Relaxed structures from a DFT study of a vacancy of Si next to interstitial H in SiGe (F-43m)

They can include metastable forms and reference structures, such as a clean host or a free molecule. Learned potentials proposed many of the starting structures, and made any amorphous part.

A periodic cell (Ge128HSi127, net moment 1 μB), relaxed in DD-r2SCAN (7.7% exact exchange):
256
Lattice="-11.0769 11.0769 11.0769 11.0769 -11.0769 11.0769 11.0769 11.0769 -11.0769" pbc="T T T"
Ge 11.076 11.075 -8.308
Si 9.695 6.921 -6.923
Si 6.928 9.694 -6.923
Si 6.921 15.225 -6.921
Ge 8.303 5.545 -5.538
Ge 5.542 8.316 -5.536
Ge 11.077 8.307 -5.537
Ge 8.31 11.077 -5.535
Ge 5.539 13.84 -5.534
Si 4.161 4.159 -4.154
Si 9.683 4.162 -4.151
Si 6.923 6.93 -4.15
Si 12.462 6.921 -4.154
Si 4.153 9.696 -4.15
Si 9.694 9.693 -4.149
Si 6.923 12.456 -4.147
Si 4.158 15.221 -4.144
Ge 2.784 2.775 -2.763
Ge 8.304 2.769 -2.77
Ge 13.839 2.769 -2.769
Ge 5.54 5.541 -2.767
Ge 11.075 5.541 -2.766
Ge 16.615 5.532 -2.774
Ge 2.767 8.309 -2.769
Ge 8.308 8.311 -2.762
Ge 5.541 11.071 -2.76
Ge 2.775 13.839 -2.756
Ge 8.307 13.835 -2.756
Ge 5.541 16.582 -2.737
Si 4.161 1.385 -1.379
Si 9.683 1.387 -1.376
Si 1.384 4.152 -1.386
Si 6.922 4.153 -1.386
Si 12.46 4.156 -1.382
Si 4.148 6.92 -1.386
Si 9.694 6.928 -1.378
Si 1.38 9.688 -1.381
Si 6.92 9.686 -1.371
Si 4.159 12.446 -1.363
Si 9.685 12.453 -1.366
Si 1.385 15.229 -1.383
Si 4.158 17.989 -1.375
Si 6.923 15.18 -1.335
Ge 2.784 0.001 0.014
Ge 8.303 0 0.007
Ge 0.002 2.77 0.004
Ge 5.54 2.771 0.003
Ge 11.075 2.772 0.003
Ge 16.615 2.764 -0.006
Ge 2.761 5.537 -0.002
Ge 8.309 5.536 -0.002
Ge 13.85 5.537 -0.001
Ge 5.526 8.299 0.003
Ge 11.086 8.307 0.006
Ge 2.764 11.069 0.012
Ge 8.303 11.059 0.029
Ge -0.002 13.846 0
Ge 2.775 16.601 0.007
Ge 5.549 13.763 0.084
Si 4.162 -1.387 1.395
Si 9.695 -1.385 1.383
Si 1.386 1.383 1.388
Si 6.923 1.388 1.392
Si 12.462 1.384 1.383
Si 17.997 1.378 1.38
Si 15.233 4.149 1.382
Si 4.148 4.152 1.382
Si 9.694 4.161 1.389
Si 1.345 6.906 1.368
Si 6.919 6.922 1.383
Si 12.471 6.924 1.385
Si 4.134 9.66 1.404
Si 9.691 9.681 1.404
Si 1.38 12.456 1.389
Si 4.159 15.208 1.4
Si 1.384 17.994 1.382
Si 6.912 12.315 1.527
Ge 2.714 8.282 2.744
Ge 5.542 0.002 2.778
Ge 11.077 0.001 2.769
Ge 16.614 -0.005 2.767
Ge 2.767 2.77 2.77
Ge 8.308 2.776 2.773
Ge 13.849 2.766 2.768
Ge 19.378 2.761 2.769
Ge -0.02 5.529 2.769
Ge 5.526 5.541 2.76
Ge 11.086 5.544 2.769
Ge 16.616 5.534 2.769
Ge 8.288 8.3 2.762
Ge -0.012 11.076 2.77
Ge 2.775 13.822 2.777
Ge 8.305 13.813 2.791
Ge 0.003 16.609 2.768
Ge 5.541 16.605 2.775
Ge -2.767 19.383 2.766
Ge 2.767 19.382 2.769
Ge 5.516 10.836 2.959
Si 1.38 4.157 4.149
Si 6.92 4.167 4.147
Si 4.134 6.943 4.121
Si 9.691 6.942 4.143
Si 15.239 -4.144 4.152
Si 1.384 -1.386 4.154
Si 6.928 -1.385 4.156
Si 12.461 -1.384 4.153
Si -1.385 1.384 4.153
Si 4.152 1.388 4.157
Si 9.694 1.389 4.154
Si 15.232 1.381 4.155
Si 12.468 4.153 4.156
Si -1.395 6.92 4.157
Si 1.371 9.69 4.152
Si 4.156 12.412 4.172
Si -1.394 12.465 4.152
Si 1.386 15.219 4.158
Si 6.924 15.218 4.16
Si 4.152 17.995 4.152
H 7.632 10.236 4.696
Ge 5.516 8.497 5.298
Ge 13.861 -5.525 5.54
Ge 5.537 -2.772 5.534
Ge 11.076 -2.77 5.536
Ge 2.767 0.001 5.54
Ge 8.31 0.003 5.539
Ge 13.844 0.002 5.54
Ge -0.002 2.77 5.54
Ge 5.541 2.778 5.533
Ge 11.076 2.778 5.54
Ge -2.774 5.531 5.544
Ge 2.764 5.55 5.531
Ge 13.854 5.533 5.544
Ge 8.303 5.567 5.521
Ge -5.536 8.297 5.547
Ge -0.012 8.308 5.538
Ge 11.086 8.312 5.537
Ge -2.774 11.077 5.538
Ge -5.536 13.849 5.537
Ge 5.536 13.829 5.537
Ge -0.017 13.854 5.54
Ge 2.769 16.61 5.539
Ge 2.724 11.094 5.556
Ge 8.429 11.156 5.617
Si 6.912 7.065 6.776
Si 9.701 -6.919 6.925
Si 6.92 -4.158 6.917
Si 12.463 -4.151 6.922
Si 4.155 -1.384 6.92
Si 9.692 -1.385 6.922
Si 1.384 1.389 6.926
Si 6.923 1.391 6.918
Si 12.461 1.387 6.928
Si -1.388 4.149 6.93
Si 4.159 4.175 6.908
Si 9.685 4.172 6.914
Si -4.156 6.903 6.942
Si 1.38 6.928 6.917
Si 12.468 6.922 6.921
Si -6.917 9.688 6.927
Si -1.394 9.69 6.927
Si 4.156 9.71 6.874
Si -4.156 12.461 6.923
Si 1.352 12.474 6.935
Si 6.934 12.473 6.935
Si 4.152 15.221 6.919
Si 9.754 9.709 6.96
Ge 5.549 5.622 8.225
Ge 8.316 -8.3 8.316
Ge 11.079 -5.534 8.309
Ge 2.772 -2.771 8.305
Ge 8.301 -2.77 8.3
Ge -0.001 0.001 8.317
Ge 5.539 0.004 8.301
Ge 11.075 0.002 8.309
Ge 2.775 2.782 8.301
Ge 8.307 2.782 8.297
Ge -0.002 5.538 8.308
Ge 11.078 5.541 8.304
Ge -8.3 8.301 8.312
Ge -2.774 8.301 8.314
Ge 2.775 8.316 8.284
Ge 8.305 8.33 8.275
Ge -5.536 11.075 8.311
Ge -0.017 11.078 8.316
Ge 5.536 11.075 8.29
Si 6.923 4.204 9.642
Si 9.701 -9.691 9.696
Si 6.924 -6.921 9.694
Si 4.156 -4.157 9.688
Si 9.681 -4.154 9.685
Si 1.391 -1.383 9.692
Si 6.921 -1.383 9.687
Si 4.158 1.394 9.683
Si 9.688 1.391 9.688
Si 1.385 4.155 9.691
Si -1.388 6.916 9.696
Si 4.159 6.939 9.67
Si 9.684 6.931 9.671
Si -9.667 9.69 9.71
Si -4.155 9.689 9.698
Si 1.387 9.696 9.681
Si 6.924 9.698 9.679
Si 4.152 12.458 9.683
Ge 5.541 2.802 11.044
Ge 8.304 -5.538 11.078
Ge 5.539 -2.77 11.072
Ge 11.057 -2.77 11.067
Ge 2.777 0.006 11.072
Ge 8.302 0.005 11.07
Ge 0.001 2.765 11.08
Ge -2.769 5.525 11.087
Ge 2.775 5.546 11.063
Ge 8.308 5.549 11.064
Ge -5.537 8.302 11.083
Ge 0.003 8.306 11.071
Ge 5.541 8.314 11.067
Ge 11.076 8.306 11.068
Ge 2.769 11.077 11.072
Ge 8.309 11.075 11.072
Si 6.921 1.404 12.442
Si 9.681 -6.931 12.461
Si 6.92 -4.154 12.461
Si 4.158 -1.383 12.457
Si 9.682 -1.382 12.458
Si 1.391 1.383 12.461
Si -1.393 4.133 12.47
Si 4.158 4.163 12.451
Si 9.689 4.158 12.455
Si -4.153 6.915 12.466
Si 1.384 6.92 12.456
Si 6.924 6.928 12.454
Si 4.152 9.69 12.456
Si 9.694 9.69 12.458
Ge 2.778 -2.768 13.847
Ge 8.302 -2.77 13.846
Ge 5.541 0.008 13.836
Ge 2.777 2.773 13.84
Ge 8.303 2.776 13.84
Ge -0.001 5.529 13.845
Ge 5.54 5.545 13.841
Ge -2.767 8.304 13.845
Ge 2.767 8.307 13.843
Ge 0.009 -0.001 13.851
Si 4.158 -4.159 15.233
Si 1.397 -1.383 15.233
Si 6.92 -1.385 15.23
Si -1.323 1.422 15.248
Si 4.16 1.388 15.227
Si 1.41 4.172 15.229
Si 6.922 4.159 15.228
Si -1.383 6.919 15.229
Ge 2.781 0.001 16.617
Ge 0.044 2.798 16.627
Ge -2.768 5.533 16.614
Si 1.409 1.392 18.008
Ge 0.044 0.012 19.414

A periodic cell (Ge128HSi127, charge -1, net moment 2 μB), relaxed in DD-r2SCAN (7.7% exact exchange):
256
Lattice="-11.0769 11.0769 11.0769 11.0769 -11.0769 11.0769 11.0769 11.0769 -11.0769" pbc="T T T"
Ge 11.075 11.074 -8.308
Si 6.923 9.693 -6.924
Si 12.461 9.69 -6.922
Si 9.69 12.46 -6.923
Si 6.921 15.231 -6.922
Ge 8.307 5.538 -5.538
Ge 5.541 8.311 -5.537
Ge 11.075 8.306 -5.537
Ge 8.307 11.076 -5.537
Ge 5.536 13.845 -5.537
Si 4.157 4.155 -4.155
Si 9.693 4.153 -4.153
Si 6.925 6.924 -4.152
Si 12.46 6.92 -4.152
Si 4.154 9.695 -4.152
Si 9.691 9.691 -4.151
Si 6.921 12.46 -4.151
Si 4.15 15.23 -4.152
Ge 2.774 2.772 -2.766
Ge 5.538 5.538 -2.77
Ge 11.073 5.541 -2.764
Ge 16.611 5.534 -2.771
Ge 2.768 8.308 -2.77
Ge 8.304 8.31 -2.763
Ge 13.837 8.308 -2.763
Ge 5.54 11.074 -2.763
Ge 2.771 13.842 -2.764
Ge 5.539 16.607 -2.763
Si 4.157 1.383 -1.383
Si 9.693 1.385 -1.385
Si 1.385 4.155 -1.383
Si 6.924 4.153 -1.385
Si 12.46 4.153 -1.385
Si 4.153 6.923 -1.387
Si 9.687 6.926 -1.375
Si 15.226 6.921 -1.385
Si 1.383 9.693 -1.385
Si 6.919 9.689 -1.372
Si 12.447 9.69 -1.373
Si 4.156 12.457 -1.375
Si 9.684 12.454 -1.377
Si 1.383 15.23 -1.385
Si 6.92 15.217 -1.373
Si 4.151 17.996 -1.385
Ge 2.778 0 0.009
Ge 8.307 0 0
Ge 0.002 2.772 0.006
Ge 5.538 2.769 -0.001
Ge 11.073 2.774 0.003
Ge 16.611 2.767 -0.004
Ge 2.768 5.538 0
Ge 8.297 5.543 0.005
Ge 13.838 5.542 0.004
Ge -0.001 8.308 -0.001
Ge 5.528 8.298 0.004
Ge 11.049 8.319 0.026
Ge 2.773 11.067 0.005
Ge 8.304 11.074 0.016
Ge 0.004 13.842 0.003
Ge 5.549 13.819 0.026
Ge 2.772 16.607 0.004
Si 4.159 -1.386 1.391
Si 1.385 1.383 1.389
Si 6.925 1.386 1.386
Si 12.46 1.386 1.382
Si 17.997 1.384 1.383
Si -1.387 4.155 1.389
Si 4.153 4.151 1.384
Si 9.687 4.164 1.387
Si 15.226 4.154 1.383
Si 1.381 6.923 1.384
Si 6.927 6.937 1.399
Si 12.447 6.927 1.389
Si -1.383 9.695 1.386
Si 4.167 9.696 1.399
Si 9.627 9.667 1.437
Si 6.897 12.396 1.437
Si 1.394 12.457 1.387
Si -1.384 15.23 1.382
Si 4.157 15.217 1.389
Si 1.384 17.996 1.383
Ge 5.541 0.001 2.773
Ge 11.075 0.001 2.768
Ge 16.612 0 2.768
Ge 2.768 2.769 2.77
Ge 8.305 2.775 2.772
Ge 13.837 2.775 2.77
Ge 19.381 2.768 2.769
Ge -0.001 5.538 2.77
Ge 5.528 5.542 2.76
Ge 16.612 5.538 2.769
Ge 11.049 5.564 2.781
Ge -2.769 8.311 2.773
Ge 2.772 8.298 2.76
Ge 13.838 8.309 2.771
Ge 0.005 11.074 2.772
Ge 11.057 11.068 2.769
Ge -2.769 13.845 2.768
Ge 2.794 13.819 2.781
Ge 8.298 13.827 2.769
Ge 0.005 16.607 2.77
Ge 5.54 16.608 2.771
Ge -2.77 19.382 2.768
Ge 2.768 19.382 2.769
Ge 8.136 8.396 2.858
Ge 5.627 10.905 2.858
Si 9.627 6.975 4.129
Si 4.205 12.396 4.129
Si 15.236 -4.148 4.152
Si 6.924 -1.385 4.155
Si 12.461 -1.384 4.152
Si 4.154 1.386 4.156
Si 9.691 1.388 4.153
Si 15.226 1.387 4.153
Si 1.383 4.153 4.155
Si 6.919 4.166 4.151
Si 12.447 4.165 4.152
Si -1.383 6.924 4.156
Si 4.167 6.937 4.158
Si 15.225 6.923 4.153
Si -4.155 9.693 4.155
Si 1.396 9.689 4.151
Si 12.451 9.694 4.156
Si -1.382 12.46 4.153
Si -4.154 15.231 4.152
Si 1.396 15.217 4.152
Si 6.924 15.221 4.156
Si -1.382 17.996 4.153
Si 4.153 17.995 4.153
H 7.518 10.288 4.75
Ge 5.627 8.397 5.367
Ge 13.855 -5.529 5.538
Ge 5.535 -2.771 5.539
Ge 11.075 -2.769 5.536
Ge 2.768 0 5.539
Ge 8.307 0.002 5.538
Ge 13.845 0 5.539
Ge -0.002 2.768 5.538
Ge 5.54 2.775 5.536
Ge 11.074 2.773 5.539
Ge -2.77 5.538 5.539
Ge 2.773 5.543 5.528
Ge 13.841 5.538 5.54
Ge 8.304 5.555 5.536
Ge -5.541 8.305 5.539
Ge 0.005 8.31 5.536
Ge 11.057 8.307 5.53
Ge -2.768 11.076 5.538
Ge 2.785 11.074 5.536
Ge 0.003 13.844 5.539
Ge 5.538 13.827 5.53
Ge 2.769 16.611 5.54
Ge 8.398 11.168 5.63
Si 9.696 -6.916 6.928
Si 6.92 -4.156 6.923
Si 12.462 -4.15 6.922
Si 4.149 -1.386 6.926
Si 9.69 -1.384 6.921
Si 1.383 1.385 6.925
Si 6.921 1.388 6.922
Si 12.46 1.386 6.924
Si -1.385 4.153 6.925
Si 4.156 4.164 6.919
Si 9.684 4.161 6.916
Si -4.155 6.919 6.926
Si 1.394 6.926 6.919
Si 12.45 6.926 6.915
Si 6.897 6.975 6.858
Si -1.382 9.691 6.922
Si 4.205 9.667 6.858
Si -4.154 12.46 6.921
Si 1.391 12.454 6.916
Si 4.156 15.22 6.915
Si 9.723 9.701 6.955
Si 6.932 12.493 6.955
Ge 8.312 -8.285 8.331
Ge 11.079 -5.533 8.31
Ge 8.304 -2.769 8.306
Ge -0.003 0.001 8.312
Ge 5.536 0.001 8.307
Ge 11.075 -0.001 8.306
Ge -2.769 2.767 8.311
Ge 2.771 2.774 8.304
Ge 8.308 2.773 8.306
Ge 0.004 5.541 8.304
Ge 11.073 5.538 8.305
Ge 5.549 5.564 8.281
Ge -2.769 8.306 8.307
Ge 2.794 8.319 8.281
Ge 8.298 8.308 8.289
Ge 13.841 8.304 8.306
Ge -5.539 11.074 8.306
Ge 0.003 11.078 8.306
Ge 5.538 11.068 8.289
Ge -2.771 13.845 8.306
Ge 2.768 13.843 8.305
Si 9.696 -9.688 9.7
Si 6.922 -6.909 9.706
Si 9.69 -4.15 9.694
Si 6.921 -1.384 9.692
Si 4.15 1.386 9.691
Si 9.692 1.386 9.692
Si 1.383 4.153 9.692
Si 6.92 4.165 9.679
Si -1.384 6.92 9.691
Si 4.157 6.927 9.679
Si 9.684 6.926 9.682
Si -9.679 9.692 9.706
Si -4.154 9.69 9.692
Si 1.396 9.69 9.679
Si 6.924 9.694 9.683
Si 4.156 12.453 9.682
Ge 8.307 -5.529 11.086
Ge 5.535 -2.769 11.077
Ge 2.764 0.001 11.077
Ge 8.307 0 11.076
Ge -0.004 2.766 11.076
Ge 5.539 2.775 11.069
Ge -2.769 5.534 11.077
Ge 2.772 5.542 11.069
Ge 8.308 5.538 11.072
Ge -5.539 8.305 11.077
Ge 0.005 8.308 11.069
Ge 5.54 8.309 11.07
Ge 11.074 8.304 11.073
Ge 2.769 11.078 11.072
Ge 8.306 11.076 11.075
Si 6.921 -4.148 12.468
Si 4.148 -1.385 12.462
Si 1.373 1.377 12.465
Si 6.921 1.387 12.458
Si -1.393 4.143 12.465
Si 4.151 4.154 12.458
Si -4.155 6.918 12.461
Si 1.384 6.921 12.458
Si 6.922 6.923 12.457
Si -1.382 9.691 12.458
Si 4.153 9.692 12.457
Si 9.691 9.69 12.46
Ge 5.536 0 13.844
Ge 2.765 2.767 13.843
Ge -0.003 5.534 13.843
Ge 5.538 5.538 13.843
Ge -2.77 8.306 13.844
Ge 2.768 8.308 13.843
Si -1.354 1.416 15.24
Si 4.151 1.384 15.229
Si 1.398 4.167 15.23
Si -1.386 6.921 15.229
Ge 2.766 -0.001 16.614
Ge 0.022 2.792 16.621
Ge 5.538 2.768 16.613
Ge -2.771 5.536 16.614
Si 4.151 -1.387 18
Si 1.391 1.389 18.005
Ge 0.022 0.005 19.408

A periodic cell (Ge128HSi127, charge +1), relaxed in r2SCAN:
256
Lattice="-11.0934 11.0934 11.0934 11.0934 -11.0934 11.0934 11.0934 11.0934 -11.0934" pbc="T T T"
Si 9.707 9.704 -9.706
Ge 11.092 11.09 -8.319
Si 6.935 9.709 -6.934
Ge 13.869 5.545 -5.544
Ge 5.55 8.324 -5.548
Ge 11.094 8.319 -5.547
Ge 8.321 11.095 -5.547
Ge 5.545 13.868 -5.547
Si 9.704 4.163 -4.158
Si 6.934 6.934 -4.163
Si 12.477 6.934 -4.157
Si 9.707 9.707 -4.162
Si 6.934 12.481 -4.162
Si 4.16 15.251 -4.157
Ge 2.781 2.777 -2.769
Ge 13.866 2.774 -2.773
Ge 5.547 5.543 -2.782
Ge 11.091 5.548 -2.77
Ge 16.639 5.546 -2.772
Ge 8.318 8.322 -2.777
Ge 13.855 8.319 -2.761
Ge 5.549 11.092 -2.777
Ge 2.774 13.865 -2.771
Ge 5.545 16.629 -2.761
Ge 2.771 19.413 -2.772
Si 9.704 1.389 -1.384
Si 6.925 4.156 -1.391
Si 12.477 4.164 -1.383
Si 4.147 6.921 -1.406
Si 9.698 6.94 -1.382
Si 15.249 6.935 -1.383
Si 6.929 9.703 -1.388
Si 12.463 9.714 -1.37
Si 4.166 12.472 -1.382
Si 6.94 15.237 -1.37
Si 1.39 15.251 -1.383
Si 4.161 18.023 -1.384
Ge 2.784 0 0.011
Ge 13.869 0.003 -0.001
Ge 19.416 0.003 0.003
Ge 0.003 2.777 0.009
Ge 5.547 2.764 -0.004
Ge 11.091 2.776 0.002
Ge 16.639 2.775 -0.001
Ge 2.768 5.542 -0.005
Ge 8.322 5.539 -0.007
Ge 13.861 5.55 0.004
Ge 5.529 8.303 -0.028
Ge 11.064 8.32 0.028
Ge 2.765 11.096 -0.007
Ge 8.32 11.094 -0.006
Ge 5.546 13.839 0.028
Ge 0.002 13.865 0.002
Ge 2.776 16.635 0.004
Ge 0 19.413 -0.001
Si 4.166 -1.389 1.393
Si 15.252 -1.386 1.387
Si 1.385 1.381 1.39
Si 6.934 1.384 1.388
Si 12.477 1.389 1.388
Si 18.024 1.388 1.388
Si 4.147 4.141 1.375
Si 9.698 4.165 1.393
Si 15.249 4.163 1.389
Si 1.367 6.921 1.375
Si 6.898 6.92 1.374
Si 12.471 6.943 1.397
Si 4.147 9.672 1.374
Si 9.65 9.721 1.436
Si 6.947 12.425 1.436
Si 1.391 12.472 1.394
Si 4.169 15.245 1.397
Si -1.385 15.251 1.388
Si 1.389 18.023 1.389
Ge 2.773 -2.774 2.774
Ge 13.867 -2.773 2.773
Ge 5.55 -0.002 2.778
Ge 11.094 -0.001 2.773
Ge 16.636 0.004 2.773
Ge 2.769 2.764 2.774
Ge 8.318 2.77 2.776
Ge 13.855 2.785 2.772
Ge 19.41 2.773 2.775
Ge -0.009 5.543 2.774
Ge 5.529 5.519 2.756
Ge 11.064 5.574 2.773
Ge -2.775 8.324 2.778
Ge 2.745 8.303 2.757
Ge 8.197 8.328 2.783
Ge 5.554 10.973 2.781
Ge -0.004 11.092 2.776
Ge 11.086 11.096 2.787
Ge 2.8 13.839 2.773
Ge -2.775 13.868 2.773
Ge 8.323 13.86 2.787
Ge 0.011 16.629 2.772
Ge -2.771 19.41 2.772
Si 4.147 6.92 4.126
Si 4.159 -4.16 4.161
Si 9.707 -4.159 4.158
Si 15.259 -4.154 4.158
Si 1.386 -1.388 4.16
Si 6.935 -1.387 4.163
Si 12.48 -1.387 4.159
Si -1.387 1.387 4.157
Si 4.16 1.384 4.162
Si 9.707 1.385 4.161
Si 15.246 1.394 4.162
Si -4.162 4.16 4.161
Si 1.382 4.156 4.152
Si 6.93 4.159 4.157
Si 12.463 4.177 4.168
Si -1.39 6.934 4.162
Si 9.65 6.982 4.174
Si -4.161 9.709 4.163
Si 1.385 9.704 4.157
Si 4.208 12.425 4.175
Si -1.389 12.481 4.161
Si 1.402 15.237 4.168
Si -4.16 15.254 4.159
Si -1.38 18.02 4.161
H 7.533 10.309 4.761
Ge 5.555 8.328 5.425
Ge 8.322 -5.544 5.55
Ge 13.877 -5.536 5.547
Ge 11.092 -2.772 5.544
Ge 2.772 -0.002 5.547
Ge 8.321 0 5.549
Ge 13.866 0.001 5.545
Ge -0.002 2.772 5.548
Ge 5.549 2.77 5.545
Ge 11.093 2.773 5.548
Ge -2.776 5.546 5.548
Ge 2.765 5.539 5.55
Ge 8.32 5.541 5.547
Ge 13.865 5.55 5.55
Ge -0.004 8.323 5.546
Ge 11.086 8.333 5.55
Ge -2.774 11.095 5.549
Ge 2.767 11.094 5.547
Ge -0.001 13.866 5.548
Ge -2.773 16.64 5.545
Ge 5.542 -2.774 5.55
Ge -5.548 8.316 5.55
Ge 8.413 11.188 5.641
Ge 5.559 13.86 5.55
Si 9.713 -6.92 6.941
Si 6.93 -4.159 6.934
Si 12.479 -4.157 6.928
Si 4.153 -1.385 6.941
Si 9.706 -1.389 6.934
Si 15.254 -1.385 6.931
Si 1.389 1.389 6.931
Si 6.934 1.385 6.935
Si 12.482 1.384 6.936
Si -1.385 4.163 6.931
Si 4.166 4.165 6.926
Si 9.71 4.156 6.937
Si -4.159 6.927 6.941
Si 1.391 6.94 6.926
Si 12.476 6.934 6.933
Si 6.947 6.982 6.878
Si -6.933 9.704 6.934
Si -1.389 9.707 6.935
Si 4.209 9.721 6.878
Si -4.164 12.48 6.933
Si 1.383 12.484 6.937
Si 4.16 15.25 6.933
Si 9.747 9.725 6.974
Si 6.951 12.521 6.975
Ge 11.097 -5.538 8.324
Ge 8.316 -2.772 8.319
Ge 13.862 -2.773 8.311
Ge -0.001 0.001 8.32
Ge 5.545 -0.001 8.321
Ge 11.091 0.001 8.319
Ge -2.773 2.773 8.32
Ge 2.774 2.776 8.319
Ge 8.32 2.773 8.32
Ge 0.002 5.548 8.319
Ge 11.093 5.547 8.32
Ge 5.546 5.574 8.292
Ge -2.775 8.319 8.321
Ge 2.8 8.32 8.292
Ge 8.322 8.333 8.313
Ge -5.546 11.09 8.319
Ge -0.001 11.094 8.32
Ge 5.559 11.097 8.314
Ge -2.773 13.865 8.319
Ge 8.333 -8.29 8.35
Si 9.713 -9.699 9.72
Si 6.932 -6.916 9.724
Si 12.478 -6.935 9.705
Si 9.701 -4.157 9.706
Si 6.932 -1.386 9.707
Si 12.476 -1.395 9.703
Si -1.384 1.39 9.703
Si 4.16 1.389 9.705
Si 9.708 1.384 9.71
Si 1.39 4.164 9.704
Si 6.94 4.176 9.69
Si -1.385 6.934 9.705
Si 4.17 6.944 9.699
Si 9.705 6.934 9.703
Si -9.691 9.707 9.724
Si -4.16 9.705 9.707
Si 1.403 9.714 9.69
Si 6.937 9.711 9.708
Si -6.931 12.475 9.706
Si 4.16 12.479 9.704
Ge 8.32 -5.536 11.104
Ge 5.546 -2.773 11.094
Ge 11.084 -2.773 11.09
Ge 2.771 0.003 11.097
Ge 8.317 0.001 11.093
Ge 0 2.774 11.094
Ge 5.545 2.785 11.082
Ge -2.771 5.545 11.097
Ge 8.322 5.55 11.092
Ge 2.776 5.55 11.088
Ge -5.547 8.319 11.094
Ge 0.011 8.319 11.082
Ge 5.551 8.325 11.094
Ge -2.773 11.091 11.093
Si 9.701 -6.934 12.483
Si 6.931 -4.154 12.487
Si 4.159 -1.386 12.48
Si 9.703 -1.385 12.481
Si 1.382 1.386 12.481
Si 6.934 1.394 12.474
Si -1.388 4.156 12.481
Si 4.161 4.163 12.477
Si -4.16 6.933 12.48
Si 1.389 6.935 12.477
Si 6.934 6.933 12.48
Si -1.38 9.708 12.474
Ge 5.546 -5.546 13.868
Ge 2.773 -2.768 13.872
Ge 5.545 0.003 13.863
Ge 2.771 2.774 13.866
Ge -5.542 5.547 13.872
Ge 0 5.545 13.866
Ge 5.547 5.547 13.866
Ge -2.77 8.319 13.863
Si 4.159 -4.161 15.255
Si 1.387 -1.382 15.258
Si -1.347 1.427 15.272
Si 4.16 1.387 15.251
Si -4.156 4.162 15.258
Si 1.403 4.177 15.254
Ge 2.775 0.003 16.643
Ge 5.547 2.772 16.637
Ge 0.029 2.803 16.654
Si 1.399 1.394 18.034
Si 4.162 4.159 18.022
Ge 0.029 0.014 19.443
